Relaxed point defects in MgSc7In8Te16 (C2/m)

Each is one defect in a periodic cell, named by the atoms that it adds and removes. Nearby atoms may have rearranged, and its site needn't be the most stable one. Unless it was free, the lattice is the bulk crystal's, which may come from another functional.

One interstitial H atom (HIn8MgSc7Te16), relaxed in r2SCAN with the lattice free:
33
Lattice="-4.8636 0.0074 7.7288 -7.2578 8.4786 0.0343 -14.6485 -0.1151 -0.0301" pbc="T T T"
Mg -14.621 -0.097 -0.014
Sc -10.999 2.072 -0.008
Sc -7.279 4.234 0.054
Sc -14.602 8.416 0.07
Te -15.886 2.091 1.599
Te -12.271 4.206 1.579
Te -19.369 8.357 1.619
Te -8.534 2.092 1.681
Te -4.802 4.23 1.667
Te -8.531 6.308 1.713
Te -12.138 8.408 1.688
Te -15.744 6.392 1.995
In -13.376 2.009 3.707
In -9.87 4.27 3.83
In -20.695 6.282 3.805
In -17.113 -0.051 3.915
In -9.775 0.023 3.903
In -6.044 2.045 3.875
In -17.047 4.096 3.9
In -13.271 6.323 4.024
Te -7.439 4.025 5.874
Te -14.612 -0.016 6.062
Te -18.315 2.147 6.1
Te -11.018 2.078 6.128
Te -14.574 4.2 6.079
Te -18.228 6.379 6.079
Te -14.577 8.423 6.105
Te -10.817 6.339 6.189
H -20.97 5.822 7.229
Sc -8.534 2.083 7.724
Sc -19.761 4.398 7.659
Sc -22.792 6.171 7.7
Sc -15.796 6.307 7.738
